Relaxed surfaces of HgSnScInS6 (I41md)

Miller indices refer to the conventional cell with roughly a = 7.6 Å, c = 32.2 Å. A slab's termination, or an adsorbate's site, needn't be the most stable one. Unless it was free, the lattice is the bulk crystal's, which may come from another functional.

A (112) slab (12 Hg, 12 In, 72 S, 12 Sc and 12 Sn atoms), relaxed in r2SCAN+rVV10 with the first 52 atoms held:
120
Lattice="10.7729 0 0 0 17.0102 0 0 0 30.1293" pbc="T T F"
S 4.069 4.847 11.734
S 4.011 13.353 11.734
S 9.288 4.52 11.801
S 9.565 13.025 11.801
S 6.644 7.213 12.461
S 1.436 15.718 12.461
Sn 4.045 7.242 12.559
Sn 4.035 15.747 12.559
S 1.438 7.273 12.671
S 6.641 15.778 12.671
S 9.26 1.4 13.278
S 9.593 9.905 13.278
S 4.101 1.104 13.419
S 3.979 9.61 13.419
Sc 6.655 1.261 13.489
Sc 1.424 9.766 13.489
S 6.871 3.755 14.094
S 1.208 12.26 14.094
In 9.503 3.787 14.331
S 1.317 3.976 14.344
Hg 8.08 8.306 14.339
In 9.35 12.292 14.331
S 6.762 12.481 14.344
Hg 0 16.811 14.339
Sn 1.342 6.386 15.123
S 3.948 6.478 15.052
Sn 6.738 14.891 15.123
S 4.132 14.983 15.052
S 9.515 6.304 15.184
S 9.337 14.809 15.184
S 6.672 0.29 15.858
Sc 4.117 0.457 15.896
Hg 5.386 4.513 15.912
S 1.408 8.795 15.858
Sc 3.962 8.962 15.896
Hg 2.693 13.018 15.912
S 1.513 0.441 16.148
S 6.567 8.947 16.148
In 1.27 2.982 16.74
In 6.809 11.487 16.74
S 9.455 3.142 16.843
S 9.397 11.647 16.843
S 3.902 2.814 16.911
S 4.178 11.32 16.911
S 1.258 5.507 17.57
S 6.822 14.012 17.57
Sn 9.431 5.537 17.669
Sn 9.421 14.042 17.669
S 6.825 5.567 17.781
S 1.255 14.072 17.781
S 4.206 8.199 18.387
S 3.873 16.704 18.387
Sn 9.629 0.588 7.541
Sn 9.224 9.093 7.541
S 1.446 0.555 7.634
S 6.634 9.06 7.634
S 3.871 3.267 7.931
S 4.209 11.772 7.931
S 9.659 3.003 8.43
S 9.194 11.508 8.43
Sc 1.385 2.916 8.642
Sc 6.695 11.421 8.642
S 1.543 5.548 8.683
S 6.536 14.053 8.683
S 6.573 5.713 9.194
S 1.507 14.218 9.194
In 4.003 5.427 9.292
In 4.077 13.933 9.292
Hg 4.92 1.87 9.553
Hg 3.16 10.375 9.553
Sn 6.7 8.133 9.998
S 9.275 8.144 9.988
Sn 1.38 16.638 9.998
S 9.578 16.649 9.988
S 4.093 8.037 10.087
S 3.986 16.543 10.087
Hg 0.253 5.901 10.704
Hg 7.827 14.406 10.704
Sc 9.505 2.099 10.776
Sc 9.347 10.604 10.776
S 1.313 2.028 10.931
S 6.766 10.533 10.931
S 6.865 2.141 11.001
S 1.214 10.646 11.001
In 6.682 4.708 11.605
In 1.398 13.213 11.605
S 9.373 7.97 18.432
S 9.479 16.475 18.432
Sc 6.771 8.043 18.587
Sc 1.309 16.548 18.587
S 1.499 2.049 19.246
S 6.581 10.554 19.246
In 4.133 2.228 19.311
In 3.947 10.733 19.311
S 6.661 2.201 19.459
Hg 2.778 6.477 19.531
S 1.419 10.706 19.459
Hg 5.302 14.982 19.531
S 9.302 4.768 20.131
S 9.551 13.274 20.131
Sn 6.583 4.673 20.374
Sn 1.497 13.178 20.374
S 4.083 4.478 20.461
S 3.996 12.983 20.461
Hg 10.251 2.518 20.626
Hg 8.602 11.023 20.626
Sc 9.439 7.298 20.794
Sc 9.413 15.803 20.794
S 6.902 7.14 20.943
S 1.178 15.645 20.943
S 1.159 7.033 21.375
S 6.92 15.538 21.375
In 6.955 0.976 21.657
In 1.125 9.481 21.657
S 9.404 0.907 22.203
S 9.449 9.412 22.203
S 7.015 4.025 22.75
S 1.065 12.53 22.75
S 5.724 2.47 23.124
S 2.356 10.975 23.124

A (110) slab (8 Hg, 8 In, 48 S, 8 Sc and 8 Sn atoms), relaxed in r2SCAN+rVV10 with the first 22 atoms held:
80
Lattice="10.7729 0 0 -5.3864 16.1349 0 0 0 26.0056" pbc="T T F"
Hg -2.693 9.655 11.656
Hg 2.693 14.623 11.656
S 9.26 2.769 12.836
S 6.871 5.261 12.865
S 3.948 8.148 12.911
S 1.408 10.601 12.942
Sc 3.962 10.771 12.925
In -3.963 13.434 12.926
S -3.951 16.091 12.914
Sn 4.035 0.016 12.998
S 1.317 5.55 13.032
Sn 1.342 8.083 13.008
S -1.376 13.618 12.974
S 6.641 0.08 13.095
S 4.101 2.533 13.064
Sc 6.655 2.704 13.08
In -1.27 5.366 13.079
S -1.258 8.024 13.092
S 4.178 13.328 13.141
S 6.567 10.836 13.169
Hg 0 1.588 14.349
Hg 5.386 6.556 14.349
S 5.011 7.085 6.795
S 3.834 2.777 7.184
S 1.303 5.166 7.238
Sn 9.59 0.086 7.653
S 9.595 2.651 7.714
In 3.742 5.222 7.693
S 3.745 8.425 7.71
S 1.407 0.1 7.761
Sc 1.318 2.653 7.947
Hg 4.867 2.057 9.236
Hg 0.529 6.237 9.252
S -1.18 10.805 9.989
S 1.216 13.357 9.997
S 6.697 8.082 10.063
Sc 9.457 2.685 10.232
S 4.127 5.582 10.175
Sn 4.191 8.22 10.167
Sn 1.429 0.016 10.3
S 9.593 0.088 10.278
S -3.856 13.608 10.313
S 1.278 2.6 10.392
S 6.836 2.926 10.397
S -1.48 5.292 10.421
In 6.669 5.605 10.408
S 1.464 8.202 10.431
S 3.875 10.75 10.409
S -1.379 16.104 10.403
Sc 1.319 10.881 10.517
In -1.276 13.255 10.516
Sc 4.013 2.814 15.489
In 1.417 5.188 15.489
S 4.158 0.134 15.575
S 6.569 2.682 15.597
S 1.314 8.037 15.603
S -1.415 10.668 15.614
S 4.143 10.994 15.608
S -4.173 13.359 15.585
In 3.975 13.673 15.597
S -1.163 5.54 15.692
Sn -1.264 8.083 15.705
S 6.9 8.156 15.728
Sn 6.884 0.152 15.839
Sc 6.764 10.753 15.773
S 1.434 13.649 15.831
S 9.39 0.014 15.942
S 1.513 2.737 16.017
S 3.909 5.289 16.008
Hg 2.174 10.124 16.77
Hg -2.164 14.305 16.754
Sc -1.375 10.72 18.058
S -1.287 8.168 18.245
S 6.438 0.358 18.296
S 6.902 10.719 18.291
In 1.049 13.289 18.313
Sn 6.897 8.154 18.353
S 1.141 10.844 18.821
S -1.39 13.233 18.768
S 2.318 15.152 19.211

A (112) slab (12 Hg, 12 In, 72 S, 12 Sc and 12 Sn atoms), relaxed in r2SCAN+rVV10 with the first 52 atoms held:
120
Lattice="10.7729 0 0 0 17.0102 0 0 0 30.1156" pbc="T T F"
S 9.288 4.52 11.689
S 9.565 13.025 11.689
S 6.644 7.213 12.349
S 1.436 15.718 12.349
Sn 4.045 7.242 12.447
Sn 4.035 15.747 12.447
S 1.438 7.273 12.559
S 6.641 15.778 12.559
S 9.26 1.4 13.166
S 9.593 9.905 13.166
S 4.101 1.104 13.307
S 3.979 9.61 13.307
Sc 6.655 1.261 13.377
Sc 1.424 9.766 13.377
S 6.871 3.755 13.982
S 1.208 12.26 13.982
In 9.503 3.787 14.219
S 1.317 3.976 14.232
Hg 8.08 8.306 14.227
In 9.35 12.292 14.219
S 6.762 12.481 14.232
Hg 0 16.811 14.227
S 3.948 6.478 14.94
S 4.132 14.983 14.94
Sn 1.342 6.386 15.011
Sn 6.738 14.891 15.011
S 9.515 6.304 15.072
S 9.337 14.809 15.072
S 6.672 0.29 15.746
S 1.408 8.795 15.746
Sc 4.117 0.457 15.784
Hg 5.386 4.513 15.8
Sc 3.962 8.962 15.784
Hg 2.693 13.018 15.8
S 1.513 0.441 16.036
S 6.567 8.947 16.036
In 1.27 2.982 16.628
In 6.809 11.487 16.628
S 9.455 3.142 16.731
S 9.397 11.647 16.731
S 3.902 2.814 16.799
S 4.178 11.32 16.799
S 1.258 5.507 17.458
S 6.822 14.012 17.458
Sn 9.431 5.537 17.556
Sn 9.421 14.042 17.556
S 6.825 5.567 17.669
S 1.255 14.072 17.669
S 4.206 8.199 18.275
S 3.873 16.704 18.275
S 9.365 7.904 18.416
S 9.487 16.409 18.416
S 0.921 0.963 7.638
S 7.159 9.468 7.638
S 4 3.283 7.895
S 4.08 11.788 7.895
S 10.18 2.335 8.06
S 8.672 10.84 8.06
S 1.596 5.654 8.645
S 6.483 14.159 8.645
Sc 1.643 3.138 8.792
Sc 6.437 11.643 8.792
S 6.631 5.766 9.071
S 1.449 14.271 9.071
In 4.082 5.469 9.247
In 3.998 13.974 9.247
Hg 4.934 1.761 9.516
Hg 3.146 10.266 9.516
Sn 6.928 8.163 9.94
Sn 1.152 16.668 9.94
S 4.222 8.048 9.954
S 3.858 16.554 9.954
S 9.394 8.143 10.06
S 9.459 16.648 10.06
Hg 0.135 6.042 10.583
Hg 7.945 14.547 10.583
Sc 9.541 2.02 10.703
Sc 9.311 10.525 10.703
S 6.911 2.194 10.876
S 1.169 10.699 10.876
S 1.32 2.034 10.988
S 6.759 10.539 10.988
In 6.71 4.731 11.51
In 1.369 13.236 11.51
S 4.09 4.818 11.683
S 3.99 13.323 11.683
Sc 6.764 8.053 18.512
Sc 1.315 16.559 18.512
S 1.486 2.071 19.1
S 6.594 10.576 19.1
S 6.804 2.255 19.151
S 1.276 10.76 19.151
In 4.21 2.108 19.296
In 3.87 10.613 19.296
Hg 2.557 6.765 19.449
Hg 5.522 15.27 19.449
S 4.205 4.616 20.126
Sn 6.779 4.63 20.135
S 9.398 4.735 20.05
Sn 1.301 13.135 20.135
S 3.875 13.121 20.126
S 9.455 13.24 20.05
Hg 10.313 2.332 20.529
Hg 8.54 10.838 20.529
Sc 9.456 7.281 20.779
Sc 9.397 15.787 20.779
S 6.914 7.066 20.869
S 1.166 15.571 20.869
S 1.167 7.172 21.393
S 6.912 15.677 21.393
In 6.806 1.255 21.48
In 1.273 9.761 21.48
S 4.242 1.316 21.734
S 3.838 9.821 21.734
S 9.27 0.933 22.162
S 9.583 9.438 22.162
S 6.812 3.725 22.489
S 1.268 12.23 22.489
Sn 4.221 3.746 22.616
Sn 3.858 12.251 22.616

A (001) slab (4 Hg, 4 In, 24 S, 4 Sc and 4 Sn atoms), relaxed in r2SCAN+rVV10 with the first 14 atoms held:
40
Lattice="7.6176 0 0 0 7.6176 0 0 0 28.5426" pbc="T T F"
Hg 0 3.809 11.844
S 1.991 0 12.79
S 5.627 0 12.79
Sc 3.809 1.795 12.96
S 2.14 3.809 13.025
S 5.478 3.809 13.025
Sc 3.809 5.823 12.96
S 3.809 2.1 15.517
S 3.809 5.518 15.517
In 1.796 3.809 15.623
In 5.821 3.809 15.623
S 0 1.946 15.807
S 0 5.672 15.807
Hg 3.809 0 16.812
S 1.63 3.809 7.159
S 5.988 3.809 7.159
S 1.779 0 7.744
S 5.838 0 7.744
In 0 1.936 7.813
In 0 5.682 7.813
Hg 3.809 3.809 8.253
Sn 1.981 0 10.275
Sn 5.636 0 10.275
S 0 1.744 10.327
S 3.809 1.826 10.282
S 3.809 5.792 10.282
S 0 5.874 10.327
S 1.724 0 18.296
S 5.893 0 18.296
Sn 0 2.03 18.324
S 1.834 3.809 18.35
S 5.784 3.809 18.35
Sn 0 5.587 18.324
Sc 1.833 0 20.757
Sc 5.784 0 20.757
S 0 1.776 20.871
Hg 3.809 3.809 20.864
S 0 5.841 20.871
S 3.809 1.513 21.314
S 3.809 6.105 21.314

A (101) slab (8 Hg, 8 In, 48 S, 8 Sc and 8 Sn atoms), relaxed in r2SCAN+rVV10 with the first 35 atoms held:
80
Lattice="7.6176 0 0 -3.8088 16.5783 0 0 0 29.7276" pbc="T T F"
Sn 3.809 5.678 11.746
S 0 8.413 12.142
Hg 0 15.499 12.1
S 3.809 8.149 12.233
S 1.669 0.07 12.371
S 5.948 0.07 12.371
In 2.012 2.597 12.968
In 5.605 2.597 12.968
In 0 10.862 13.073
S 2.03 5.184 13.579
S 5.587 5.184 13.579
S 0 13.444 13.701
S 3.809 13.564 13.733
Hg 0 6.772 13.953
Sc 3.809 16.122 14.317
S 0 2.103 14.607
S 3.809 2.349 14.824
S -1.863 10.628 14.864
S 1.863 10.628 14.864
Sn 3.809 4.806 15.439
Sn -1.897 13.093 15.446
Sn 1.897 13.093 15.446
S -1.991 15.544 16.024
S 1.991 15.544 16.024
S 3.809 7.235 16.108
S 0 7.43 16.307
In 0 10.036 16.57
Hg 0 2.88 16.948
S 0 12.627 17.163
S 3.809 12.748 17.188
S 2.034 4.429 17.314
S 5.583 4.429 17.314
Sc 3.809 15.297 17.81
Sc 2.014 6.983 17.917
Sc 5.603 6.983 17.917
S 1.574 12.643 7.274
Sn 3.822 6.833 7.891
Sn -1.873 15.245 8.012
S 6.038 0.309 8.199
Sn 1.88 14.617 8.587
S 3.824 9.188 8.739
S 0.053 9.116 8.757
S 2.03 0.898 8.942
In 0.362 11.567 9.175
S 2.102 6.199 9.813
S 5.546 6.191 9.803
S -0.16 14.169 9.866
S 3.957 14.404 9.897
Hg 0.031 4.915 10.118
Sc 0.055 0.4 10.23
Sc -1.945 8.727 10.426
Sc 1.977 8.731 10.455
S -1.573 11.186 10.994
S 3.798 3.236 11.183
S 1.852 11.189 11.189
S -0.038 2.827 11.264
Hg 4.002 12.359 11.547
S -1.857 9.525 18.53
S 1.82 9.505 18.484
S 0.141 1.141 18.777
S 3.751 1.462 18.78
Sn 3.842 3.948 19.222
Hg 3.835 11.064 19.164
S 1.927 14.878 19.547
S 3.822 6.44 19.641
S -0.007 6.611 19.604
S -2.236 13.902 19.602
In 0.012 9.048 20.123
In 5.746 0.916 20.44
In 2.031 1.263 20.73
Hg 0.002 4.265 20.725
Hg -0.555 14.96 20.861
S 5.46 3.421 21.137
S 0.959 12.025 21.197
Sc 3.602 14.449 21.161
S 2.246 3.693 21.26
S 3.03 11.888 21.455
S 0.147 0.159 22.063
S 3.96 0.212 22.209
S 0.129 10.406 22.151
